Relaxed structures from a DFT study of perovskite SrTiO3 with 4 Ca for Sr in 8 formula units; one quasi-random cell, (001) film at +3% biaxial strain

They can include metastable forms, forms that only their symmetry keeps from distorting, and reference structures, such as a clean host or a free molecule. Many lattices were held, and may come from another functional. Learned potentials proposed many of the starting structures, and made any amorphous part.

A crystal, started in the perovskite structure (CaSrTi2O6), relaxed in PBEsol while clamped as a (001) film:
{"group": "Pm", "cell": {"a": 7.958, "b": 7.527, "c": 7.958, "beta": 90.0}, "sites": [["Ca", "1a", 0.4935, 0, 0.506], ["Ca", "1a", 0.935, 0, 0.4984], ["Ca", "1b", 0.4381, 0.5, 0.9996], ["Ca", "1b", 0.4967, 0.5, 0.5451], ["O", "1a", 0.3039, 0, 0.2536], ["O", "1a", 0.3092, 0, 0.7314], ["O", "1a", 0.7191, 0, 0.7223], ["O", "1a", 0.7301, 0, 0.2558], ["O", "1b", 0.2292, 0.5, 0.229], ["O", "1b", 0.2301, 0.5, 0.7471], ["O", "1b", 0.7983, 0.5, 0.7449], ["O", "1b", 0.8003, 0.5, 0.2381], ["O", "2c", 0.0107, 0.2125, 0.7086], ["O", "2c", 0.0182, 0.2147, 0.2867], ["O", "2c", 0.2297, 0.2381, 0.9873], ["O", "2c", 0.3029, 0.2651, 0.4957], ["O", "2c", 0.5076, 0.2848, 0.2052], ["O", "2c", 0.5128, 0.293, 0.7811], ["O", "2c", 0.7173, 0.2643, 0.4902], ["O", "2c", 0.7854, 0.2368, 0.9929], ["Sr", "1a", 0.4919, 0, 0.001], ["Sr", "1a", 0.9995, 0, 0.0282], ["Sr", "1b", 0.99, 0.5, 0.4991], ["Sr", "1b", 0.9979, 0.5, 0.0022], ["Ti", "2c", 0.2344, 0.2417, 0.7508], ["Ti", "2c", 0.247, 0.2478, 0.2711], ["Ti", "2c", 0.7271, 0.2591, 0.2544], ["Ti", "2c", 0.7386, 0.2536, 0.7652]]}

A crystal, started in the perovskite structure (CaSrTi2O6), relaxed in r2SCAN+rVV10 while clamped as a (001) film:
{"group": "Pm", "cell": {"a": 7.967, "b": 7.539, "c": 7.967, "beta": 90.0}, "sites": [["Ca", "1a", 0.495, 0, 0.5047], ["Ca", "1a", 0.9372, 0, 0.4988], ["Ca", "1b", 0.4408, 0.5, 0.9998], ["Ca", "1b", 0.4966, 0.5, 0.5378], ["O", "1a", 0.3043, 0, 0.2552], ["O", "1a", 0.3085, 0, 0.7315], ["O", "1a", 0.7193, 0, 0.7248], ["O", "1a", 0.7282, 0, 0.2565], ["O", "1b", 0.2285, 0.5, 0.2302], ["O", "1b", 0.229, 0.5, 0.7489], ["O", "1b", 0.7982, 0.5, 0.7453], ["O", "1b", 0.7997, 0.5, 0.2396], ["O", "2c", 0.0112, 0.2118, 0.7119], ["O", "2c", 0.0173, 0.2144, 0.2844], ["O", "2c", 0.2321, 0.2379, 0.9883], ["O", "2c", 0.2994, 0.2656, 0.4956], ["O", "2c", 0.5079, 0.2865, 0.2094], ["O", "2c", 0.5122, 0.2932, 0.7786], ["O", "2c", 0.7191, 0.2631, 0.4912], ["O", "2c", 0.7822, 0.2378, 0.9932], ["Sr", "1a", 0.4935, 0, 0.001], ["Sr", "1a", 0.9984, 0, 0.0218], ["Sr", "1b", 0.9928, 0.5, 0.4994], ["Sr", "1b", 0.9985, 0.5, 0.0019], ["Ti", "2c", 0.2357, 0.242, 0.7508], ["Ti", "2c", 0.246, 0.2473, 0.2697], ["Ti", "2c", 0.7281, 0.2589, 0.2543], ["Ti", "2c", 0.7376, 0.2543, 0.764]]}

A crystal, started in the perovskite structure (CaSrTi2O6), relaxed in LDA while clamped as a (001) film:
{"group": "Pm", "cell": {"a": 7.875, "b": 7.456, "c": 7.875, "beta": 90.0}, "sites": [["Ca", "1a", 0.4939, 0, 0.5031], ["Ca", "1a", 0.9343, 0, 0.4984], ["Ca", "1b", 0.4378, 0.5, 0.9997], ["Ca", "1b", 0.4968, 0.5, 0.5417], ["O", "1a", 0.3062, 0, 0.2547], ["O", "1a", 0.312, 0, 0.7316], ["O", "1a", 0.717, 0, 0.7219], ["O", "1a", 0.727, 0, 0.2586], ["O", "1b", 0.2267, 0.5, 0.2288], ["O", "1b", 0.228, 0.5, 0.749], ["O", "1b", 0.8001, 0.5, 0.7457], ["O", "1b", 0.8031, 0.5, 0.2388], ["O", "2c", 0.01, 0.2107, 0.711], ["O", "2c", 0.0159, 0.2129, 0.2854], ["O", "2c", 0.2316, 0.2375, 0.9898], ["O", "2c", 0.3012, 0.2659, 0.4963], ["O", "2c", 0.5071, 0.2871, 0.2075], ["O", "2c", 0.511, 0.2948, 0.7801], ["O", "2c", 0.7189, 0.2653, 0.4925], ["O", "2c", 0.7834, 0.2362, 0.9942], ["Sr", "1a", 0.4941, 0, 0.0011], ["Sr", "1a", 0.9992, 0, 0.0239], ["Sr", "1b", 0.9923, 0.5, 0.499], ["Sr", "1b", 0.9981, 0.5, 0.0004], ["Ti", "2c", 0.2366, 0.2417, 0.7501], ["Ti", "2c", 0.2465, 0.2475, 0.2685], ["Ti", "2c", 0.7291, 0.2592, 0.2535], ["Ti", "2c", 0.7384, 0.2539, 0.7629]]}
